Relaxed structures: In0.4375Ga0.5625As/In0.1875Al0.8125As on In0.5Al0.5As(001)

Each layer is strained to the substrate's lattice, and an alloy is one quasirandom cell.

A superlattice of the two layers (Al20As48Ga14In14), relaxed in r2SCAN:
96
Lattice="8.3099 0 0 0 8.3099 0 0 0 34.2161" pbc="T T T"
Ga 4.171 4.171 0.741
In 8.285 4.17 0.732
Ga 4.173 8.288 0.748
In 8.288 8.293 0.732
As 2.177 4.238 2.157
As 6.123 4.151 2.232
As 2.167 8.225 2.181
As 6.139 0.004 2.255
Ga 6.173 2.094 3.631
Ga 2.129 6.216 3.602
Ga 6.182 6.218 3.607
In 2.121 2.091 3.652
As 8.308 6.151 4.912
As 8.192 2.172 5.034
As 4.158 6.232 5.043
As 4.263 2.075 5.166
Ga 8.264 4.201 6.436
Ga 4.184 4.191 6.46
Ga 4.194 8.271 6.468
In 8.272 8.278 6.462
As 2.079 4.159 7.763
As 2.186 0.003 7.853
As 6.214 4.265 7.882
As 6.124 8.209 7.971
In 2.147 2.104 9.399
In 6.177 2.103 9.405
In 2.135 6.212 9.394
Ga 6.176 6.218 9.397
As 8.204 6.232 10.757
As 0.008 2.077 10.879
As 4.264 6.217 10.966
As 4.162 2.085 11.089
Ga 4.197 4.19 12.404
In 8.271 4.196 12.385
Ga 4.198 8.268 12.411
In 8.274 8.268 12.385
As 2.179 4.272 13.789
As 2.17 8.193 13.812
As 6.131 4.157 13.915
As 6.147 8.304 13.936
In 2.122 2.09 15.241
Ga 6.176 2.09 15.295
Ga 2.133 6.218 15.277
Ga 6.183 6.216 15.299
As 0.006 6.137 16.597
As 8.221 2.172 16.665
As 4.153 6.23 16.735
As 4.234 2.075 16.802
Al 4.168 4.167 18.115
Al 8.293 4.17 18.099
Al 4.17 8.295 18.119
In 8.296 8.291 18.108
As 2.087 4.155 19.472
As 6.22 4.174 19.504
As 2.185 8.308 19.559
As 6.124 8.294 19.592
Al 2.123 2.093 20.88
Al 6.186 2.094 20.887
Al 2.125 6.216 20.884
Al 6.187 6.217 20.916
As 0.002 2.077 22.138
As 0.008 6.232 22.149
As 4.153 2.088 22.335
As 4.147 6.221 22.346
In 0.003 0.002 23.727
Al 4.153 0.001 23.732
In 0.004 4.152 23.725
Al 4.153 4.152 23.724
As 2.175 0 25.216
As 6.136 -0.001 25.212
As 2.188 4.153 25.193
As 6.124 4.154 25.189
Al 2.123 2.091 26.556
Al 6.189 2.091 26.556
Al 2.123 6.218 26.557
Al 6.189 6.218 26.557
As 0.002 2.172 27.846
As 0.002 6.136 27.85
As 4.154 2.077 27.977
As 4.155 6.232 27.982
In 0.004 0.002 29.339
Al 4.154 0.003 29.343
Al 0.003 4.152 29.327
Al 4.155 4.151 29.34
As 6.222 4.146 30.709
As 2.092 4.151 30.721
As 2.19 0.003 30.81
As 6.123 0.009 30.797
Al 2.124 2.094 32.135
Al 6.188 2.095 32.129
Al 2.126 6.215 32.121
Al 6.192 6.216 32.091
As -0.001 2.077 33.386
As 8.299 6.232 33.35
As 4.178 6.218 33.545
As 4.158 2.089 33.58
